Relaxed structures from a DFT study of these cases:
- a 2-atom Rh cluster on θ-TaN(0001), with a full layer of NH in the places of the next N
- a single Rh adatom on θ-TaN(0001), with a full layer of NH in the places of the next N
- a 3-atom Rh cluster on θ-TaN(0001), with a full layer of NH in the places of the next N
- a 4-atom Rh cluster on θ-TaN(0001), with a full layer of NH in the places of the next N
- a 5-atom Rh cluster on θ-TaN(0001), with a full layer of NH in the places of the next N
- a 6-atom Rh cluster on θ-TaN(0001), with a full layer of NH in the places of the next N

They can include metastable forms and reference structures, such as a clean host or a free molecule. Learned potentials proposed many of the starting structures, and made any amorphous part.

A slab (H12N48Rh3Ta48), relaxed in PBEsol with the first 36 atoms held:
111
Lattice="10.1499 0 0 -5.0749 8.79 0 0 0 29.4" pbc="T T F"
Ta 0 0 2
Ta 5.075 0 2
Ta 2.537 1.465 2
Ta 7.612 1.465 2
Ta 0 2.93 2
Ta 5.075 2.93 2
Ta -2.538 4.395 2
Ta 2.537 4.395 2
Ta 0 5.86 2
Ta 5.075 5.86 2
Ta -2.538 7.325 2
Ta 2.537 7.325 2
N 3.383 0 3.44
N 8.458 0 3.44
N 0.846 1.465 3.44
N 5.921 1.465 3.44
N -1.692 2.93 3.44
N 3.383 2.93 3.44
N 0.846 4.395 3.44
N 5.921 4.395 3.44
N -1.692 5.86 3.44
N 3.383 5.86 3.44
N -4.229 7.325 3.44
N 0.846 7.325 3.44
Ta 0 0 4.88
Ta 5.075 0 4.88
Ta 2.537 1.465 4.88
Ta 7.612 1.465 4.88
Ta 0 2.93 4.88
Ta 5.075 2.93 4.88
Ta -2.538 4.395 4.88
Ta 2.537 4.395 4.88
Ta 0 5.86 4.88
Ta 5.075 5.86 4.88
Ta -2.538 7.325 4.88
Ta 2.537 7.325 4.88
N 3.382 -0.001 6.309
N 8.457 -0.001 6.309
N 0.846 1.465 6.309
N 5.918 1.465 6.308
N -1.692 2.931 6.307
N 3.383 2.931 6.31
N 0.847 4.397 6.308
N 5.921 4.396 6.31
N -1.693 5.86 6.31
N 3.384 5.86 6.309
N -4.229 7.324 6.309
N 0.845 7.325 6.31
Ta 7.613 1.466 7.749
Ta -0.002 2.93 7.749
Ta 0 0 7.758
Ta 5.074 0 7.758
Ta 2.54 1.466 7.759
Ta 5.078 2.931 7.758
Ta -2.538 4.396 7.756
Ta 2.538 4.395 7.758
Ta -0.002 5.858 7.758
Ta 5.075 5.861 7.761
Ta -2.539 7.325 7.761
Ta 2.535 7.323 7.759
N -1.681 2.912 9.149
N 3.384 0.005 9.162
N 8.454 0.003 9.165
N 0.845 1.471 9.164
N 5.928 1.465 9.159
N 3.388 2.931 9.157
N 0.841 4.388 9.16
N 5.922 4.397 9.158
N -1.694 5.859 9.158
N 3.379 5.861 9.162
N -4.233 7.332 9.165
N 0.842 7.321 9.157
Ta -0.009 0.016 10.612
Ta 7.615 1.449 10.612
Ta 2.551 1.474 10.622
Ta 0.013 2.92 10.613
Ta 5.083 2.945 10.616
Ta -2.535 4.391 10.628
Ta 2.543 4.388 10.615
Ta -0.018 5.86 10.616
Ta 5.073 5.865 10.626
Ta -2.541 7.33 10.626
Ta 2.523 7.317 10.622
Ta 0.002 8.782 10.615
N 3.381 0.002 11.85
N 3.394 2.936 11.847
N 5.915 4.401 11.848
N -1.695 5.868 11.848
N 3.383 5.862 11.849
N 0.835 7.319 11.847
N 0.857 1.464 11.888
N 5.882 1.462 11.871
N 8.43 2.973 11.873
N 0.868 4.427 11.871
N -4.23 7.327 11.851
N 3.378 8.778 11.886
H 0.956 1.224 12.893
H 5.634 1.498 12.885
H 3.384 2.957 12.868
H 6.022 4.339 12.868
H 0.954 4.661 12.885
H -1.694 5.743 12.868
H 3.391 5.845 12.87
H 0.823 7.338 12.868
H 5.926 7.313 12.871
H 3.539 8.594 12.895
H -1.68 8.776 12.87
Rh 7.732 1.75 13.309
Rh -0.305 2.958 13.307
H -2.627 4.549 14.307
Rh -1.952 3.385 15.046

A slab (H12N48Rh3Ta48, net moment 1.1 μB), relaxed in PBEsol with the first 36 atoms held:
111
Lattice="10.1499 0 0 -5.0749 8.79 0 0 0 29.4" pbc="T T F"
Ta 0 0 2
Ta 5.075 0 2
Ta 2.537 1.465 2
Ta 7.612 1.465 2
Ta 0 2.93 2
Ta 5.075 2.93 2
Ta -2.538 4.395 2
Ta 2.537 4.395 2
Ta 0 5.86 2
Ta 5.075 5.86 2
Ta -2.538 7.325 2
Ta 2.537 7.325 2
N 3.383 0 3.44
N 8.458 0 3.44
N 0.846 1.465 3.44
N 5.921 1.465 3.44
N -1.692 2.93 3.44
N 3.383 2.93 3.44
N 0.846 4.395 3.44
N 5.921 4.395 3.44
N -1.692 5.86 3.44
N 3.383 5.86 3.44
N -4.229 7.325 3.44
N 0.846 7.325 3.44
Ta 0 0 4.88
Ta 5.075 0 4.88
Ta 2.537 1.465 4.88
Ta 7.612 1.465 4.88
Ta 0 2.93 4.88
Ta 5.075 2.93 4.88
Ta -2.538 4.395 4.88
Ta 2.537 4.395 4.88
Ta 0 5.86 4.88
Ta 5.075 5.86 4.88
Ta -2.538 7.325 4.88
Ta 2.537 7.325 4.88
N 3.382 0.001 6.309
N 8.458 -0.001 6.31
N 0.846 1.464 6.309
N 5.921 1.466 6.309
N 3.383 2.931 6.31
N 8.457 2.929 6.31
N 0.845 4.395 6.309
N 5.922 4.394 6.308
N -1.692 5.859 6.31
N 3.383 5.861 6.31
N -4.228 7.326 6.309
N 0.846 7.325 6.309
Ta 5.077 0 7.752
Ta 2.536 1.469 7.757
Ta 7.611 1.46 7.759
Ta -0.001 2.928 7.757
Ta 5.074 2.934 7.758
Ta -2.534 4.393 7.757
Ta 2.536 4.398 7.76
Ta 0.003 5.86 7.755
Ta 5.078 5.862 7.756
Ta -2.532 7.326 7.756
Ta 2.537 7.323 7.757
Ta 5.075 8.787 7.759
N 3.39 0.011 9.153
N 0.838 1.467 9.159
N 5.916 1.465 9.158
N 3.377 2.943 9.163
N 8.462 2.916 9.162
N 0.839 4.392 9.164
N 5.928 4.395 9.155
N -1.677 5.857 9.169
N 3.379 5.866 9.166
N -4.219 7.329 9.154
N 0.853 7.317 9.165
N 3.376 8.775 9.171
Ta 5.056 0.027 10.604
Ta 2.531 1.48 10.619
Ta 7.605 1.454 10.621
Ta -0.014 2.91 10.615
Ta 5.074 2.94 10.618
Ta -2.528 4.385 10.618
Ta 2.531 4.4 10.622
Ta -0.006 5.841 10.628
Ta 5.106 5.868 10.605
Ta -2.522 7.334 10.616
Ta 2.543 7.308 10.641
Ta 5.081 8.777 10.617
N 3.372 0.013 11.847
N 5.929 4.39 11.844
N -4.205 7.328 11.841
N 8.504 0.008 11.908
N 0.852 1.462 11.856
N 5.915 1.471 11.851
N 3.393 2.929 11.851
N 8.447 2.921 11.857
N 0.877 4.439 11.942
N 3.471 5.836 11.873
N -1.737 5.856 11.861
N 0.809 7.333 11.881
H 0.623 3.695 12.626
H 0.555 8.115 12.568
H 3.386 0.002 12.869
H 8.479 0.395 12.88
H 0.846 1.384 12.874
H 5.901 1.474 12.875
H 3.382 2.92 12.872
H 8.401 2.939 12.877
H 5.932 4.409 12.865
H 3.537 5.467 12.854
H -1.805 5.9 12.888
H 5.91 7.312 12.863
Rh 0.63 6.022 13.383
Rh 2.775 7.249 13.446
Rh 1.28 7.361 15.236

A slab (H12N48Rh3Ta48), relaxed in PBEsol with the first 36 atoms held:
111
Lattice="10.1499 0 0 -5.0749 8.79 0 0 0 29.4" pbc="T T F"
Ta 0 0 2
Ta 5.075 0 2
Ta 2.537 1.465 2
Ta 7.612 1.465 2
Ta 0 2.93 2
Ta 5.075 2.93 2
Ta -2.538 4.395 2
Ta 2.537 4.395 2
Ta 0 5.86 2
Ta 5.075 5.86 2
Ta -2.538 7.325 2
Ta 2.537 7.325 2
N 3.383 0 3.44
N 8.458 0 3.44
N 0.846 1.465 3.44
N 5.921 1.465 3.44
N -1.692 2.93 3.44
N 3.383 2.93 3.44
N 0.846 4.395 3.44
N 5.921 4.395 3.44
N -1.692 5.86 3.44
N 3.383 5.86 3.44
N -4.229 7.325 3.44
N 0.846 7.325 3.44
Ta 0 0 4.88
Ta 5.075 0 4.88
Ta 2.537 1.465 4.88
Ta 7.612 1.465 4.88
Ta 0 2.93 4.88
Ta 5.075 2.93 4.88
Ta -2.538 4.395 4.88
Ta 2.537 4.395 4.88
Ta 0 5.86 4.88
Ta 5.075 5.86 4.88
Ta -2.538 7.325 4.88
Ta 2.537 7.325 4.88
N 3.382 0 6.312
N 8.46 -0.001 6.309
N 0.844 1.465 6.309
N 5.92 1.463 6.311
N 3.383 2.931 6.308
N 8.457 2.929 6.309
N 0.844 4.396 6.31
N 5.92 4.395 6.308
N -1.693 5.861 6.311
N 3.385 5.861 6.309
N -4.226 7.325 6.312
N 0.846 7.325 6.31
Ta 0.002 0 7.76
Ta 2.536 1.463 7.756
Ta 7.612 1.462 7.757
Ta -0.003 2.931 7.757
Ta 5.073 2.929 7.756
Ta -2.538 4.396 7.758
Ta 2.536 4.397 7.755
Ta -0.001 5.863 7.757
Ta 5.079 5.86 7.757
Ta -2.534 7.325 7.765
Ta 2.537 7.324 7.754
Ta 0 8.784 7.756
N 0.849 7.32 9.142
N 3.38 0.001 9.158
N 0.84 1.469 9.16
N 5.915 1.454 9.16
N 3.375 2.933 9.156
N 8.448 2.924 9.159
N 0.836 4.407 9.157
N 5.92 4.389 9.159
N -1.692 5.858 9.164
N 3.387 5.865 9.158
N -4.214 7.332 9.171
N 3.391 8.785 9.164
Ta 5.063 0.005 10.623
Ta 2.508 1.486 10.601
Ta 7.604 1.468 10.613
Ta -0.013 2.938 10.619
Ta 5.069 2.928 10.615
Ta 2.533 4.394 10.607
Ta 7.598 4.375 10.61
Ta -0.009 5.843 10.626
Ta 5.096 5.863 10.618
Ta -2.54 7.33 10.649
Ta 2.596 7.311 10.627
Ta -5.065 8.787 10.624
N 0.839 1.474 11.848
N 5.917 1.487 11.839
N 3.375 2.928 11.842
N 0.85 4.388 11.837
N 5.922 4.385 11.844
N 3.426 5.816 11.84
N 0.921 7.348 11.799
N 3.378 0.038 11.913
N 8.411 0.021 11.911
N 8.448 2.928 11.851
N -1.71 5.871 11.928
N -4.231 7.326 11.87
H 3.197 0.537 12.797
H -1.944 5.367 12.796
H 8.77 0.184 12.87
H 5.938 1.371 12.858
H 0.855 1.529 12.866
H 8.419 2.88 12.871
H 3.361 2.982 12.862
H 5.883 4.349 12.863
H 0.845 4.518 12.859
H 3.361 5.809 12.87
H 5.916 7.305 12.89
Rh -0.584 7.359 13.043
Rh 1.944 7.646 13.399
H 1.07 5.016 14.496
Rh 0.555 6.395 14.948

A slab (H12N48Rh3Ta48, net moment 2.3 μB), relaxed in r2SCAN+rVV10 with the first 36 atoms held:
111
Lattice="10.1499 0 0 -5.0749 8.79 0 0 0 29.4" pbc="T T F"
Ta 0 0 2
Ta 5.075 0 2
Ta 2.537 1.465 2
Ta 7.612 1.465 2
Ta 0 2.93 2
Ta 5.075 2.93 2
Ta -2.538 4.395 2
Ta 2.537 4.395 2
Ta 0 5.86 2
Ta 5.075 5.86 2
Ta -2.538 7.325 2
Ta 2.537 7.325 2
N 3.383 0 3.44
N 8.458 0 3.44
N 0.846 1.465 3.44
N 5.921 1.465 3.44
N -1.692 2.93 3.44
N 3.383 2.93 3.44
N 0.846 4.395 3.44
N 5.921 4.395 3.44
N -1.692 5.86 3.44
N 3.383 5.86 3.44
N -4.229 7.325 3.44
N 0.846 7.325 3.44
Ta 0 0 4.88
Ta 5.075 0 4.88
Ta 2.537 1.465 4.88
Ta 7.612 1.465 4.88
Ta 0 2.93 4.88
Ta 5.075 2.93 4.88
Ta -2.538 4.395 4.88
Ta 2.537 4.395 4.88
Ta 0 5.86 4.88
Ta 5.075 5.86 4.88
Ta -2.538 7.325 4.88
Ta 2.537 7.325 4.88
N 8.459 0 6.315
N 0.846 1.465 6.314
N 5.922 1.464 6.315
N -1.693 2.932 6.316
N 3.382 2.928 6.316
N 0.847 4.395 6.315
N 5.921 4.395 6.315
N -1.694 5.861 6.317
N 3.384 5.859 6.315
N -4.229 7.325 6.317
N 0.847 7.325 6.313
N -1.693 8.788 6.316
Ta 0.002 0.001 7.768
Ta 2.536 1.462 7.769
Ta 7.614 1.467 7.768
Ta 0 2.932 7.767
Ta 5.076 2.927 7.767
Ta -2.54 4.398 7.771
Ta 2.539 4.392 7.768
Ta -0.003 5.861 7.767
Ta 5.077 5.858 7.769
Ta -2.542 7.324 7.774
Ta 2.542 7.324 7.767
Ta -0.002 8.787 7.767
N 8.47 0.006 9.177
N 0.846 1.472 9.18
N 5.922 1.452 9.175
N 3.381 2.914 9.185
N -1.697 2.951 9.19
N 0.842 4.399 9.174
N 5.929 4.383 9.183
N -1.702 5.866 9.194
N 3.386 5.855 9.176
N -4.229 7.328 9.174
N 0.847 7.327 9.175
N -1.697 8.781 9.188
Ta 0.002 0.027 10.641
Ta 5.094 0 10.635
Ta 7.623 1.468 10.641
Ta 5.082 2.892 10.633
Ta 0 2.955 10.632
Ta 2.541 4.39 10.645
Ta 5.074 5.841 10.643
Ta 0.009 5.855 10.628
Ta 2.549 7.326 10.634
Ta 2.548 1.473 10.652
Ta -2.535 4.395 10.662
Ta -2.571 7.337 10.665
N 5.933 1.453 11.879
N -1.679 2.912 11.903
N 3.398 2.944 11.887
N 0.852 4.404 11.875
N 3.37 5.856 11.874
N 0.854 7.322 11.877
N 3.376 8.785 11.89
N 0.847 1.434 11.995
N 5.851 4.4 11.972
N -1.676 5.916 11.954
N 5.817 7.256 12.004
N -1.75 8.782 11.99
H 4.973 7.679 12.456
H -0.94 8.663 12.624
H 0.332 2.002 12.68
H 5.222 4.134 12.733
H -1.085 6.249 12.721
H 8.401 0.049 12.902
H 5.953 1.479 12.892
H 3.368 2.914 12.902
H 8.471 2.865 12.922
H 0.852 4.433 12.888
H 3.398 5.87 12.888
H 0.969 7.314 12.884
Rh 7.281 4.961 13.414
Rh 2.041 0.53 13.461
Rh -3.673 7.128 13.902

A slab (H12N48Rh3Ta48, net moment 1.1 μB), relaxed in RPBE with the first 36 atoms held:
111
Lattice="10.1499 0 0 -5.0749 8.79 0 0 0 29.4" pbc="T T F"
Ta 0 0 2
Ta 5.075 0 2
Ta 2.537 1.465 2
Ta 7.612 1.465 2
Ta 0 2.93 2
Ta 5.075 2.93 2
Ta -2.538 4.395 2
Ta 2.537 4.395 2
Ta 0 5.86 2
Ta 5.075 5.86 2
Ta -2.538 7.325 2
Ta 2.537 7.325 2
N 3.383 0 3.44
N 8.458 0 3.44
N 0.846 1.465 3.44
N 5.921 1.465 3.44
N -1.692 2.93 3.44
N 3.383 2.93 3.44
N 0.846 4.395 3.44
N 5.921 4.395 3.44
N -1.692 5.86 3.44
N 3.383 5.86 3.44
N -4.229 7.325 3.44
N 0.846 7.325 3.44
Ta 0 0 4.88
Ta 5.075 0 4.88
Ta 2.537 1.465 4.88
Ta 7.612 1.465 4.88
Ta 0 2.93 4.88
Ta 5.075 2.93 4.88
Ta -2.538 4.395 4.88
Ta 2.537 4.395 4.88
Ta 0 5.86 4.88
Ta 5.075 5.86 4.88
Ta -2.538 7.325 4.88
Ta 2.537 7.325 4.88
N 8.459 0 6.336
N 0.846 1.465 6.336
N 5.921 1.464 6.337
N -1.692 2.932 6.337
N 3.382 2.928 6.338
N 0.847 4.396 6.337
N 5.92 4.395 6.336
N -1.694 5.862 6.339
N 3.384 5.859 6.337
N -4.229 7.325 6.34
N 0.846 7.325 6.336
N -1.693 8.789 6.339
Ta 0.003 0 7.812
Ta 2.535 1.462 7.814
Ta 7.614 1.467 7.81
Ta 0 2.933 7.809
Ta 5.076 2.928 7.811
Ta -2.54 4.399 7.814
Ta 2.539 4.393 7.813
Ta -0.004 5.862 7.812
Ta 5.077 5.859 7.815
Ta -2.542 7.325 7.82
Ta 2.542 7.324 7.811
Ta -0.004 8.787 7.812
N 8.467 0.005 9.241
N 0.846 1.473 9.245
N 5.919 1.452 9.239
N 0.843 4.404 9.24
N 5.927 4.385 9.248
N 3.39 5.856 9.244
N -4.228 7.326 9.24
N 0.846 7.325 9.243
N -1.696 2.949 9.252
N 3.381 2.914 9.252
N -1.701 5.866 9.258
N -1.7 8.783 9.257
Ta 0.004 0.028 10.726
Ta 2.547 1.473 10.744
Ta 7.622 1.468 10.722
Ta 5.082 2.895 10.716
Ta 0.003 2.958 10.715
Ta -2.531 4.392 10.743
Ta 2.545 4.393 10.732
Ta 5.076 5.844 10.743
Ta 0.011 5.856 10.72
Ta 2.55 7.324 10.721
Ta 0.013 8.789 10.723
Ta -2.578 7.337 10.767
N 5.934 1.452 11.984
N -1.674 2.907 11.999
N 3.402 2.949 11.998
N 0.854 4.403 11.984
N 3.368 5.858 11.988
N 0.851 7.324 11.992
N 3.373 8.788 11.997
N 0.833 1.44 12.095
N 5.881 4.411 12.088
N -1.732 5.893 12.09
N 5.825 7.273 12.135
N -1.754 8.781 12.109
H 4.964 7.714 12.554
H -0.946 8.627 12.744
H 0.302 1.973 12.801
H 5.287 3.98 12.81
H -0.979 6.144 12.754
H 8.389 0.065 13.012
H 5.957 1.463 13.002
H 3.364 2.92 13.019
H 8.455 2.896 13.023
H 0.874 4.417 13.002
H 3.408 5.869 13.006
H 0.986 7.321 13.003
Rh 2.079 0.62 13.633
Rh -2.904 5.053 13.594
Rh -3.718 7.213 14.099

A slab (H12N48Rh3Ta48, net moment 6 μB), relaxed in r2SCAN+rVV10 with the first 36 atoms held:
111
Lattice="10.1499 0 0 -5.0749 8.79 0 0 0 29.4" pbc="T T F"
Ta 0 0 2
Ta 5.075 0 2
Ta 2.537 1.465 2
Ta 7.612 1.465 2
Ta 0 2.93 2
Ta 5.075 2.93 2
Ta -2.538 4.395 2
Ta 2.537 4.395 2
Ta 0 5.86 2
Ta 5.075 5.86 2
Ta -2.538 7.325 2
Ta 2.537 7.325 2
N 3.383 0 3.44
N 8.458 0 3.44
N 0.846 1.465 3.44
N 5.921 1.465 3.44
N -1.692 2.93 3.44
N 3.383 2.93 3.44
N 0.846 4.395 3.44
N 5.921 4.395 3.44
N -1.692 5.86 3.44
N 3.383 5.86 3.44
N -4.229 7.325 3.44
N 0.846 7.325 3.44
Ta 0 0 4.88
Ta 5.075 0 4.88
Ta 2.537 1.465 4.88
Ta 7.612 1.465 4.88
Ta 0 2.93 4.88
Ta 5.075 2.93 4.88
Ta -2.538 4.395 4.88
Ta 2.537 4.395 4.88
Ta 0 5.86 4.88
Ta 5.075 5.86 4.88
Ta -2.538 7.325 4.88
Ta 2.537 7.325 4.88
N 3.382 0.001 6.314
N 0.846 1.464 6.314
N 5.921 1.466 6.314
N 3.383 2.931 6.315
N 8.457 2.929 6.315
N 0.845 4.395 6.315
N 5.921 4.395 6.314
N -1.692 5.859 6.315
N 3.383 5.861 6.316
N -4.228 7.325 6.315
N 0.847 7.324 6.315
N 3.383 8.789 6.316
Ta 5.077 0 7.764
Ta 2.536 1.468 7.769
Ta 7.611 1.46 7.769
Ta -0.002 2.928 7.768
Ta 5.074 2.934 7.769
Ta -2.536 4.393 7.769
Ta 2.534 4.398 7.771
Ta 0.002 5.859 7.768
Ta 5.078 5.863 7.769
Ta -2.531 7.326 7.767
Ta 2.538 7.323 7.771
Ta 5.075 8.787 7.771
N 3.392 0.01 9.17
N 0.839 1.464 9.177
N 5.915 1.464 9.175
N 3.375 2.945 9.181
N 8.457 2.917 9.176
N 0.84 4.392 9.182
N 5.925 4.396 9.175
N -1.679 5.858 9.183
N 3.38 5.865 9.186
N -4.219 7.328 9.173
N 0.854 7.32 9.182
N 3.377 8.777 9.188
Ta 5.056 0.022 10.63
Ta 2.531 1.479 10.642
Ta 7.602 1.452 10.639
Ta -0.015 2.914 10.636
Ta 5.074 2.933 10.642
Ta -2.529 4.383 10.641
Ta 2.518 4.405 10.641
Ta 5.107 5.878 10.633
Ta -2.515 7.336 10.639
Ta -5.067 8.78 10.646
Ta -0.011 5.855 10.653
Ta 2.537 7.321 10.668
N 3.372 0.012 11.876
N 8.508 0.014 11.946
N 0.851 1.472 11.883
N 5.918 1.469 11.876
N 3.392 2.934 11.876
N 8.449 2.921 11.88
N 5.925 4.391 11.87
N 3.479 5.807 11.918
N -1.734 5.856 11.885
N -4.197 7.329 11.872
N 0.828 7.298 11.938
N 0.87 4.409 11.955
H 0.555 8.088 12.573
H 0.714 3.782 12.748
H 3.581 5.313 12.816
H 3.379 0.005 12.89
H 8.471 0.499 12.852
H 0.848 1.405 12.894
H 5.905 1.487 12.891
H 3.384 2.919 12.889
H 8.41 2.947 12.892
H 5.924 4.407 12.882
H -1.805 5.886 12.898
H -4.195 7.307 12.885
Rh 0.803 6.039 13.491
Rh 3.002 7.235 13.537
Rh 1.436 7.547 15.23

A slab (H12N48Rh3Ta48, net moment 2.4 μB), relaxed in RPBE with the first 36 atoms held:
111
Lattice="10.1499 0 0 -5.0749 8.79 0 0 0 29.4" pbc="T T F"
Ta 0 0 2
Ta 5.075 0 2
Ta 2.537 1.465 2
Ta 7.612 1.465 2
Ta 0 2.93 2
Ta 5.075 2.93 2
Ta -2.538 4.395 2
Ta 2.537 4.395 2
Ta 0 5.86 2
Ta 5.075 5.86 2
Ta -2.538 7.325 2
Ta 2.537 7.325 2
N 3.383 0 3.44
N 8.458 0 3.44
N 0.846 1.465 3.44
N 5.921 1.465 3.44
N -1.692 2.93 3.44
N 3.383 2.93 3.44
N 0.846 4.395 3.44
N 5.921 4.395 3.44
N -1.692 5.86 3.44
N 3.383 5.86 3.44
N -4.229 7.325 3.44
N 0.846 7.325 3.44
Ta 0 0 4.88
Ta 5.075 0 4.88
Ta 2.537 1.465 4.88
Ta 7.612 1.465 4.88
Ta 0 2.93 4.88
Ta 5.075 2.93 4.88
Ta -2.538 4.395 4.88
Ta 2.537 4.395 4.88
Ta 0 5.86 4.88
Ta 5.075 5.86 4.88
Ta -2.538 7.325 4.88
Ta 2.537 7.325 4.88
N 3.382 0.001 6.336
N 0.846 1.464 6.334
N 5.921 1.466 6.336
N 3.383 2.931 6.336
N 8.456 2.93 6.336
N 0.845 4.396 6.336
N 5.921 4.395 6.335
N -1.691 5.86 6.337
N 3.383 5.861 6.338
N -4.229 7.325 6.336
N 0.847 7.325 6.337
N 3.383 8.789 6.338
Ta 5.077 -0.001 7.81
Ta 2.536 1.468 7.811
Ta 7.611 1.461 7.815
Ta -0.002 2.929 7.811
Ta 5.074 2.933 7.813
Ta -2.536 4.394 7.813
Ta 2.536 4.399 7.814
Ta 0.002 5.86 7.814
Ta 5.077 5.862 7.814
Ta -2.533 7.326 7.811
Ta 2.538 7.322 7.82
Ta 5.075 8.788 7.814
N 3.391 0.01 9.235
N 0.839 1.468 9.237
N 5.912 1.462 9.24
N 3.376 2.943 9.241
N 8.458 2.92 9.239
N 0.838 4.396 9.248
N 5.925 4.396 9.239
N 3.382 5.864 9.249
N -4.219 7.328 9.236
N -1.675 5.859 9.25
N 0.85 7.318 9.254
N 3.377 8.776 9.253
Ta 5.056 0.018 10.716
Ta 2.53 1.48 10.725
Ta 7.599 1.452 10.73
Ta -0.016 2.921 10.717
Ta 5.068 2.938 10.727
Ta -2.53 4.387 10.728
Ta 2.529 4.405 10.725
Ta -0.009 5.863 10.746
Ta 5.102 5.871 10.727
Ta -2.519 7.336 10.723
Ta -5.068 8.782 10.726
Ta 2.549 7.314 10.771
N 3.37 0.014 11.981
N 8.497 0.035 12.004
N 0.847 1.472 11.985
N 5.917 1.472 11.99
N 3.388 2.926 11.985
N 8.448 2.924 11.983
N 5.927 4.388 11.982
N 3.469 5.808 12.043
N -1.738 5.86 11.999
N -4.205 7.337 11.982
N 0.879 4.408 12.057
N 0.858 7.3 12.079
H 0.647 8.118 12.696
H 0.756 3.795 12.873
H 3.556 5.278 12.943
H 3.367 0.02 12.999
H 8.465 0.182 13.024
H 0.829 1.418 13.001
H 5.897 1.515 13.009
H 3.376 2.909 13.003
H 8.43 2.92 13.001
H 5.936 4.396 13.001
H -1.838 5.89 13.017
H -4.184 7.329 13
Rh 0.67 6.013 13.647
Rh 2.973 6.931 13.943
Rh 1.38 7.18 15.657

A slab (H12N48Rh4Ta48, net moment 3.2 μB), relaxed in PBEsol with the first 36 atoms held:
112
Lattice="10.1499 0 0 -5.0749 8.79 0 0 0 29.4" pbc="T T F"
Ta 0 0 2
Ta 5.075 0 2
Ta 2.537 1.465 2
Ta 7.612 1.465 2
Ta 0 2.93 2
Ta 5.075 2.93 2
Ta -2.538 4.395 2
Ta 2.537 4.395 2
Ta 0 5.86 2
Ta 5.075 5.86 2
Ta -2.538 7.325 2
Ta 2.537 7.325 2
N 3.383 0 3.44
N 8.458 0 3.44
N 0.846 1.465 3.44
N 5.921 1.465 3.44
N -1.692 2.93 3.44
N 3.383 2.93 3.44
N 0.846 4.395 3.44
N 5.921 4.395 3.44
N -1.692 5.86 3.44
N 3.383 5.86 3.44
N -4.229 7.325 3.44
N 0.846 7.325 3.44
Ta 0 0 4.88
Ta 5.075 0 4.88
Ta 2.537 1.465 4.88
Ta 7.612 1.465 4.88
Ta 0 2.93 4.88
Ta 5.075 2.93 4.88
Ta -2.538 4.395 4.88
Ta 2.537 4.395 4.88
Ta 0 5.86 4.88
Ta 5.075 5.86 4.88
Ta -2.538 7.325 4.88
Ta 2.537 7.325 4.88
N 0.847 1.465 6.306
N 5.918 1.465 6.308
N -1.693 2.931 6.307
N 3.384 2.931 6.309
N 0.847 4.397 6.308
N 5.92 4.395 6.31
N -1.692 5.86 6.31
N 3.384 5.859 6.309
N -4.228 7.323 6.309
N 0.844 7.325 6.309
N -1.692 8.789 6.309
N 3.382 8.789 6.306
Ta 5.074 -0.001 7.761
Ta 2.538 1.465 7.757
Ta 7.61 1.465 7.754
Ta 0 2.932 7.754
Ta 5.074 2.931 7.761
Ta -2.538 4.396 7.761
Ta 2.538 4.396 7.761
Ta -0.001 5.861 7.761
Ta 5.075 5.859 7.761
Ta -2.538 7.324 7.761
Ta 2.536 7.324 7.758
Ta -5.075 8.789 7.753
N 8.46 0.002 9.145
N 0.843 1.464 9.145
N -1.691 2.929 9.149
N 5.921 1.466 9.157
N 3.382 2.931 9.16
N 0.845 4.395 9.156
N 5.922 4.394 9.164
N -1.692 5.858 9.163
N 3.386 5.862 9.16
N -4.232 7.329 9.154
N 0.846 7.327 9.16
N -1.694 8.789 9.16
Ta 5.072 0.001 10.622
Ta 10.147 0.002 10.612
Ta 2.537 1.466 10.611
Ta 7.614 1.464 10.605
Ta -0.002 2.928 10.604
Ta 5.074 2.929 10.625
Ta -2.535 4.39 10.626
Ta 2.537 4.397 10.622
Ta 0 5.859 10.625
Ta 5.075 5.862 10.628
Ta -2.54 7.325 10.627
Ta 2.536 7.326 10.613
N 3.381 0.001 11.846
N 0.853 1.467 11.812
N 5.924 1.462 11.843
N -1.687 2.922 11.831
N 3.378 2.932 11.846
N 0.848 4.39 11.843
N 3.385 5.862 11.846
N -4.221 7.314 11.845
N 0.848 7.33 11.847
N 3.379 8.785 11.814
N 5.921 4.392 11.85
N -1.688 5.859 11.85
H 3.346 0.015 12.867
H 8.487 0.047 12.877
H 0.803 1.469 12.874
H 6.013 1.457 12.864
H -1.611 2.805 12.885
H 3.345 2.909 12.868
H 0.811 4.306 12.864
H 5.935 4.4 12.871
H -1.697 5.854 12.871
H 3.395 5.898 12.867
H 0.885 7.347 12.868
H -4.308 7.479 12.886
Rh -4.782 8.36 14.846
Rh 8.214 0.163 14.931
Rh 0.888 1.799 14.928
Rh -1.342 2.393 14.976
